Relaxed structures from a DFT study of tBuOH adsorbed on bare W(110)

They can include metastable forms and reference structures, such as a clean host or a free molecule. Learned potentials proposed many of the starting structures, and made any amorphous part.

A slab (C4H10OW64), relaxed in r2SCAN+rVV10 with the first 32 atoms held:
79
Lattice="10.9511 0 0 -3.6504 10.3248 0 0 0 28" pbc="T T F"
W 0.913 1.291 5
W 3.65 1.291 5
W 6.388 1.291 5
W 9.126 1.291 5
W 0 3.872 5
W 2.738 3.872 5
W 5.476 3.872 5
W 8.213 3.872 5
W -0.913 6.453 5
W 1.825 6.453 5
W 4.563 6.453 5
W 7.301 6.453 5
W -1.825 9.034 5
W 0.913 9.034 5
W 3.65 9.034 5
W 6.388 9.034 5
W 0 0 7.235
W 2.738 0 7.235
W 5.476 0 7.235
W 8.213 0 7.235
W -0.913 2.581 7.235
W 1.825 2.581 7.235
W 4.563 2.581 7.235
W 7.301 2.581 7.235
W -1.825 5.162 7.235
W 0.913 5.162 7.235
W 3.65 5.162 7.235
W 6.388 5.162 7.235
W -2.738 7.744 7.235
W 0 7.744 7.235
W 2.738 7.744 7.235
W 5.476 7.744 7.235
W 0.915 1.29 9.475
W 3.651 1.291 9.474
W 6.402 1.282 9.484
W 9.126 1.291 9.475
W 0 3.872 9.477
W 2.738 3.871 9.481
W 5.475 3.87 9.475
W 8.212 3.873 9.476
W -0.914 6.452 9.48
W 1.825 6.452 9.478
W 4.563 6.452 9.478
W 7.3 6.454 9.474
W -1.826 9.033 9.475
W 0.912 9.034 9.477
W 3.653 9.037 9.481
W 6.375 9.044 9.485
W 0.011 0.011 11.623
W 2.738 0 11.641
W -0.9 2.598 11.624
W 1.833 2.584 11.643
W 4.566 2.576 11.641
W 7.307 2.592 11.626
W -1.825 5.17 11.643
W 3.649 5.155 11.648
W 6.387 5.163 11.64
W -0.007 7.741 11.649
W 2.72 7.722 11.63
W 5.469 7.721 11.627
W 8.209 7.747 11.642
W 1.805 10.307 11.622
W 0.914 5.164 11.651
W 8.219 0.003 11.757
O 4.454 10.103 13.945
H 3.695 9.513 14.072
H 10.252 1.288 14.4
H 8.02 2.449 14.382
H 6.597 1.669 15.107
C 8.415 0.496 15.214
C 9.917 0.676 15.243
C 7.673 1.818 15.209
H 6.776 10.037 15.192
H 7.868 2.357 16.139
H 10.208 1.184 16.164
H 4.789 8.937 16.27
H 3.204 9.746 16.26
C 4.284 9.902 16.324
H 8.148 0.027 17.294

A slab (C4H10OW64), relaxed in r2SCAN+rVV10 with the first 32 atoms held:
79
Lattice="10.9511 0 0 -3.6504 10.3248 0 0 0 28" pbc="T T F"
W 0.913 1.291 5
W 3.65 1.291 5
W 6.388 1.291 5
W 9.126 1.291 5
W 0 3.872 5
W 2.738 3.872 5
W 5.476 3.872 5
W 8.213 3.872 5
W -0.913 6.453 5
W 1.825 6.453 5
W 4.563 6.453 5
W 7.301 6.453 5
W -1.825 9.034 5
W 0.913 9.034 5
W 3.65 9.034 5
W 6.388 9.034 5
W 0 0 7.235
W 2.738 0 7.235
W 5.476 0 7.235
W 8.213 0 7.235
W -0.913 2.581 7.235
W 1.825 2.581 7.235
W 4.563 2.581 7.235
W 7.301 2.581 7.235
W -1.825 5.162 7.235
W 0.913 5.162 7.235
W 3.65 5.162 7.235
W 6.388 5.162 7.235
W -2.738 7.744 7.235
W 0 7.744 7.235
W 2.738 7.744 7.235
W 5.476 7.744 7.235
W 0.912 1.29 9.477
W 3.652 1.289 9.476
W 6.389 1.292 9.475
W 9.126 1.291 9.48
W -0.002 3.872 9.474
W 2.737 3.872 9.475
W 5.462 3.88 9.484
W 8.213 3.871 9.474
W 1.838 6.444 9.485
W -0.912 6.454 9.475
W 4.561 6.45 9.481
W 7.302 6.453 9.477
W -1.824 9.035 9.481
W 0.913 9.033 9.475
W 3.65 9.035 9.478
W 6.389 9.035 9.478
W 8.215 0.007 11.648
W 1.812 2.564 11.624
W 4.557 2.57 11.626
W 7.298 2.587 11.641
W 10.031 2.578 11.643
W -1.825 5.162 11.641
W 0.901 5.151 11.622
W 6.408 5.18 11.622
W -2.731 7.746 11.649
W 0.004 7.74 11.642
W 2.745 7.766 11.627
W 5.493 7.765 11.631
W -0.913 10.316 11.643
W 1.826 10.324 11.639
W 7.299 10.323 11.651
W 3.644 5.158 11.757
O 3.762 5.369 13.945
H 4.517 5.965 14.072
H 3.875 2.695 14.36
H 1.633 3.833 14.407
H 5.297 3.484 15.077
C 4.223 3.323 15.188
C 3.468 4.638 15.211
H 1.449 5.401 15.212
C 1.969 4.442 15.252
H 4.043 2.774 16.115
H 1.692 3.925 16.172
C 3.951 5.55 16.325
H 5.029 5.717 16.251
H 3.436 6.512 16.285
H 3.75 5.09 17.292

A slab (C4H10OW64), relaxed in r2SCAN+rVV10 with the first 32 atoms held:
79
Lattice="10.9511 0 0 -3.6504 10.3248 0 0 0 28" pbc="T T F"
W 0.913 1.291 5
W 3.65 1.291 5
W 6.388 1.291 5
W 9.126 1.291 5
W 0 3.872 5
W 2.738 3.872 5
W 5.476 3.872 5
W 8.213 3.872 5
W -0.913 6.453 5
W 1.825 6.453 5
W 4.563 6.453 5
W 7.301 6.453 5
W -1.825 9.034 5
W 0.913 9.034 5
W 3.65 9.034 5
W 6.388 9.034 5
W 0 0 7.235
W 2.738 0 7.235
W 5.476 0 7.235
W 8.213 0 7.235
W -0.913 2.581 7.235
W 1.825 2.581 7.235
W 4.563 2.581 7.235
W 7.301 2.581 7.235
W -1.825 5.162 7.235
W 0.913 5.162 7.235
W 3.65 5.162 7.235
W 6.388 5.162 7.235
W -2.738 7.744 7.235
W 0 7.744 7.235
W 2.738 7.744 7.235
W 5.476 7.744 7.235
W 0.913 1.29 9.477
W 3.652 1.289 9.475
W 6.389 1.292 9.475
W 9.126 1.292 9.48
W -0.002 3.872 9.475
W 2.738 3.871 9.474
W 5.463 3.881 9.485
W 8.212 3.872 9.475
W 1.838 6.443 9.484
W 4.561 6.45 9.48
W -0.911 6.454 9.475
W 7.301 6.453 9.478
W -1.824 9.034 9.481
W 0.913 9.033 9.474
W 3.65 9.036 9.476
W 6.389 9.035 9.478
W 5.476 -0.001 11.641
W 8.213 0.007 11.649
W 1.813 2.564 11.624
W 4.556 2.567 11.623
W 7.297 2.584 11.642
W 10.031 2.579 11.643
W -1.825 5.163 11.64
W 0.905 5.153 11.626
W 6.409 5.176 11.626
W -2.731 7.748 11.648
W 0.007 7.742 11.642
W 2.748 7.768 11.623
W 5.49 7.768 11.63
W -0.913 10.316 11.643
W 7.3 10.323 11.651
W 3.649 5.157 11.756
O 3.843 5.338 13.941
H 4.132 6.254 14.07
H 3.223 2.785 14.393
H 1.336 4.453 14.415
H 4.774 3.192 15.152
C 3.692 3.315 15.229
C 3.312 4.779 15.217
C 1.812 4.99 15.243
H 1.56 6.05 15.161
H 3.347 2.852 16.155
H 1.398 4.601 16.175
H 5.098 5.431 16.245
C 4.016 5.554 16.319
H 3.771 6.618 16.265
H 3.692 5.186 17.293

A slab (C4H10OW64), relaxed in r2SCAN+rVV10 with the first 32 atoms held:
79
Lattice="10.9511 0 0 -3.6504 10.3248 0 0 0 28" pbc="T T F"
W 0.913 1.291 5
W 3.65 1.291 5
W 6.388 1.291 5
W 9.126 1.291 5
W 0 3.872 5
W 2.738 3.872 5
W 5.476 3.872 5
W 8.213 3.872 5
W -0.913 6.453 5
W 1.825 6.453 5
W 4.563 6.453 5
W 7.301 6.453 5
W -1.825 9.034 5
W 0.913 9.034 5
W 3.65 9.034 5
W 6.388 9.034 5
W 0 0 7.235
W 2.738 0 7.235
W 5.476 0 7.235
W 8.213 0 7.235
W -0.913 2.581 7.235
W 1.825 2.581 7.235
W 4.563 2.581 7.235
W 7.301 2.581 7.235
W -1.825 5.162 7.235
W 0.913 5.162 7.235
W 3.65 5.162 7.235
W 6.388 5.162 7.235
W -2.738 7.744 7.235
W 0 7.744 7.235
W 2.738 7.744 7.235
W 5.476 7.744 7.235
W 0.913 1.291 9.477
W 3.652 1.289 9.475
W 6.389 1.292 9.475
W 9.126 1.292 9.481
W -0.002 3.872 9.476
W 2.738 3.871 9.475
W 5.463 3.881 9.485
W 8.212 3.872 9.475
W 1.838 6.443 9.484
W 4.561 6.45 9.48
W -0.912 6.454 9.475
W 7.301 6.453 9.478
W -1.824 9.034 9.48
W 0.913 9.033 9.474
W 3.65 9.035 9.477
W 6.389 9.035 9.478
W 5.476 0 11.641
W 8.213 0.007 11.649
W 1.813 2.564 11.625
W 4.556 2.567 11.622
W 7.296 2.584 11.643
W 10.031 2.579 11.643
W -1.826 5.163 11.64
W 0.905 5.153 11.626
W 6.408 5.176 11.626
W -2.731 7.748 11.648
W 0.006 7.743 11.641
W 2.748 7.769 11.622
W 5.49 7.768 11.63
W -0.913 10.317 11.642
W 7.3 10.323 11.651
W 3.648 5.156 11.757
O 3.828 5.336 13.944
H 4.139 6.246 14.069
H 3.058 2.824 14.402
H 1.265 4.583 14.383
H 1.562 6.179 15.106
H 4.614 3.149 15.186
C 3.539 3.334 15.242
C 3.243 4.817 15.213
C 1.756 5.11 15.209
H 1.305 4.757 16.139
H 3.151 2.901 16.166
H 5.042 5.378 16.269
C 3.968 5.559 16.323
H 3.781 6.634 16.259
H 3.607 5.216 17.293

A slab (C4H10OW64), relaxed in rev-vdW-DF2 with the first 32 atoms held:
79
Lattice="10.9873 0 0 -3.6624 10.3589 0 0 0 28.0924" pbc="T T F"
W 0.916 1.295 5.016
W 3.662 1.295 5.016
W 6.409 1.295 5.016
W 9.156 1.295 5.016
W 0 3.885 5.016
W 2.747 3.885 5.016
W 5.494 3.885 5.016
W 8.24 3.885 5.016
W -0.916 6.474 5.016
W 1.831 6.474 5.016
W 4.578 6.474 5.016
W 7.325 6.474 5.016
W -1.831 9.064 5.016
W 0.916 9.064 5.016
W 3.662 9.064 5.016
W 6.409 9.064 5.016
W 0 0 7.259
W 2.747 0 7.259
W 5.494 0 7.259
W 8.24 0 7.259
W -0.916 2.59 7.259
W 1.831 2.59 7.259
W 4.578 2.59 7.259
W 7.325 2.59 7.259
W -1.831 5.179 7.259
W 0.916 5.179 7.259
W 3.662 5.179 7.259
W 6.409 5.179 7.259
W -2.747 7.77 7.259
W 0 7.77 7.259
W 2.747 7.77 7.259
W 5.494 7.77 7.259
W 0.918 1.295 9.502
W 3.664 1.295 9.501
W 6.423 1.286 9.51
W 9.156 1.295 9.502
W 0 3.884 9.505
W 2.747 3.884 9.507
W 5.493 3.883 9.501
W 8.24 3.886 9.503
W -0.917 6.473 9.506
W 1.831 6.473 9.504
W 4.577 6.473 9.505
W 7.324 6.475 9.502
W -1.832 9.062 9.501
W 0.914 9.062 9.504
W 3.665 9.068 9.509
W 6.397 9.073 9.511
W 0.013 0.011 11.653
W 2.748 -0.001 11.673
W -0.904 2.607 11.661
W 1.839 2.592 11.675
W 4.582 2.584 11.673
W 7.332 2.599 11.658
W -1.832 5.186 11.676
W 0.917 5.181 11.682
W 3.661 5.172 11.68
W 6.408 5.178 11.672
W 2.729 7.747 11.666
W 5.488 7.744 11.659
W -0.007 7.767 11.68
W 8.237 7.772 11.674
W 1.811 10.34 11.657
W 8.246 0.005 11.778
O 4.486 10.075 13.985
H 3.695 9.499 14.079
H 10.172 1.414 14.44
H 7.825 2.36 14.508
H 6.852 10.181 15.171
C 8.429 0.422 15.275
C 9.914 0.739 15.272
H 6.5 1.434 15.271
C 7.571 1.677 15.336
H 10.186 1.241 16.213
H 7.754 2.211 16.281
H 5.005 8.866 16.272
H 3.338 9.521 16.33
C 4.407 9.784 16.371
H 4.605 10.226 17.358

A slab (C4H10OW64), relaxed in vdW-DF2 with the first 32 atoms held:
79
Lattice="11.2424 0 0 -3.7475 10.5994 0 0 0 28.7448" pbc="T T F"
W 0.937 1.325 5.133
W 3.747 1.325 5.133
W 6.558 1.325 5.133
W 9.369 1.325 5.133
W 0 3.975 5.133
W 2.811 3.975 5.133
W 5.622 3.975 5.133
W 8.431 3.975 5.133
W -0.937 6.625 5.133
W 1.873 6.625 5.133
W 4.684 6.625 5.133
W 7.495 6.625 5.133
W -1.874 9.274 5.133
W 0.937 9.274 5.133
W 3.747 9.274 5.133
W 6.558 9.274 5.133
W 0 0 7.428
W 2.811 0 7.428
W 5.622 0 7.428
W 8.431 0 7.428
W -0.937 2.65 7.428
W 1.873 2.65 7.428
W 4.684 2.65 7.428
W 7.495 2.65 7.428
W -1.874 5.299 7.428
W 0.937 5.299 7.428
W 3.747 5.299 7.428
W 6.558 5.299 7.428
W -2.811 7.95 7.428
W 0 7.95 7.428
W 2.811 7.95 7.428
W 5.622 7.95 7.428
W 0.939 1.325 9.726
W 3.749 1.325 9.725
W 6.572 1.315 9.735
W 9.368 1.324 9.729
W -0.001 3.974 9.729
W 2.81 3.974 9.732
W 5.62 3.974 9.725
W 8.431 3.977 9.726
W -0.938 6.624 9.731
W 1.874 6.624 9.729
W 4.684 6.624 9.73
W 7.495 6.626 9.726
W -1.874 9.273 9.725
W 0.936 9.273 9.728
W 3.751 9.28 9.737
W 6.544 9.284 9.736
W 0.013 0.013 11.928
W 4.689 2.644 11.949
W -0.924 2.668 11.937
W 7.503 2.662 11.93
W 6.557 5.298 11.948
W 2.792 7.926 11.942
W 5.616 7.921 11.934
W 8.428 7.953 11.949
W -0.936 10.598 11.948
W 1.851 10.581 11.932
W 1.881 2.653 11.951
W -1.874 5.306 11.952
W 0.938 5.301 11.959
W 3.745 5.292 11.955
W -0.007 7.946 11.955
W 8.437 0.007 12.059
O 4.569 10.307 14.381
H 3.774 9.747 14.47
H 10.374 1.379 14.944
H 8.011 2.35 15.038
H 6.943 10.36 15.592
C 8.608 0.373 15.726
C 10.108 0.674 15.733
H 6.691 1.412 15.759
C 7.756 1.644 15.832
H 10.383 1.119 16.693
H 5.066 9.018 16.661
H 3.42 9.684 16.739
H 7.94 2.133 16.793
C 4.484 9.932 16.791
H 4.685 10.333 17.787
